Relaxed crystal structures

LuCuS2 (Pnma), relaxed in r2SCAN+rVV10:
{"group": "Pnma", "cell": {"a": 13.05, "b": 3.857, "c": 6.171}, "sites": [["Lu", "4c", 0.1338, 0.25, 0.002], ["Cu", "4c", 0.4542, 0.25, 0.8813], ["S", "4c", 0.793, 0.25, 0.762], ["S", "4c", 0.959, 0.25, 0.2416]]}

LuWN3 (R3c), relaxed in r2SCAN+rVV10:
{"group": "R3c", "cell": {"a": 5.456, "c": 13.893}, "sites": [["Lu", "6a", 0, 0, 0.283], ["W", "6a", 0, 0, 0.016], ["N", "18b", 0.0739, 0.3384, 0.0752]]}

LuWN3 (Pna21), relaxed in r2SCAN+rVV10:
{"group": "Pna2_1", "cell": {"a": 5.62, "b": 5.319, "c": 7.735}, "sites": [["Lu", "4a", 0.0682, 0.9839, 0.25], ["W", "4a", 0.531, 0.0148, 0.0209], ["N", "4a", 0.4704, 0.1052, 0.2517], ["N", "4a", 0.2968, 0.6951, 0.0564], ["N", "4a", 0.6907, 0.3092, 0.946]]}

LuBN2 (I-42d), relaxed in r2SCAN+rVV10:
{"group": "I-42d", "cell": {"a": 4.957, "c": 6.002}, "sites": [["Lu", "4b", 0, 0, 0.5], ["B", "4a", 0, 0, 0], ["N", "8d", 0.1437, 0.25, 0.125]]}

LuWN3 (Pmc21), relaxed in r2SCAN+rVV10:
{"group": "Pmc2_1", "cell": {"a": 7.603, "b": 5.36, "c": 5.687}, "sites": [["Lu", "2a", 0, 0.2414, 0], ["Lu", "2b", 0.5, 0.2576, 0.1341], ["W", "4c", 0.253, 0.2443, 0.5931], ["N", "2a", 0, 0.3527, 0.5844], ["N", "2b", 0.5, 0.1471, 0.5195], ["N", "4c", 0.1984, 0.0565, 0.2448], ["N", "4c", 0.3062, 0.4378, 0.8569]]}

LuWN3 (Pmn21), no spin, relaxed in r2SCAN+rVV10:
{"group": "Pmn2_1", "cell": {"a": 7.571, "b": 5.663, "c": 5.411}, "sites": [["Lu", "2a", 0, 0.1783, 0], ["Lu", "2a", 0, 0.6828, 0.4858], ["W", "4b", 0.2417, 0.7382, 0.0213], ["N", "2a", 0, 0.2804, 0.5776], ["N", "2a", 0, 0.7885, 0.873], ["N", "4b", 0.1951, 0.4464, 0.1689], ["N", "4b", 0.1968, 0.9398, 0.2857]]}

LuMoN3 (R3c), relaxed in r2SCAN+rVV10:
{"group": "R3c", "cell": {"a": 5.457, "c": 14.079}, "sites": [["Lu", "6a", 0, 0, 0.283], ["Mo", "6a", 0, 0, 0.0157], ["N", "18b", 0.0684, 0.3359, 0.0698]]}

LuWN3 (C2/c), relaxed in r2SCAN+rVV10:
{"group": "C2/c", "cell": {"a": 10.267, "b": 9.636, "c": 5.778, "beta": 103.92}, "sites": [["Lu", "4e", 0, 0.9086, 0.25], ["Lu", "4e", 0, 0.2868, 0.25], ["W", "8f", 0.2999, 0.0889, 0.2136], ["N", "8f", 0.1149, 0.1, 0.1421], ["N", "8f", 0.3735, 0.2417, 0.3654], ["N", "8f", 0.3594, 0.0619, 0.927]]}

LuWN3 (P212121), relaxed in r2SCAN+rVV10:
{"group": "P2_12_12_1", "cell": {"a": 5.662, "b": 5.393, "c": 7.589}, "sites": [["Lu", "4a", 0.3208, 0.9907, 0.0048], ["W", "4a", 0.7376, 0.042, 0.7466], ["N", "4a", 0.7164, 0.106, 0.0019], ["N", "4a", 0.5515, 0.6923, 0.8093], ["N", "4a", 0.9397, 0.307, 0.6985]]}
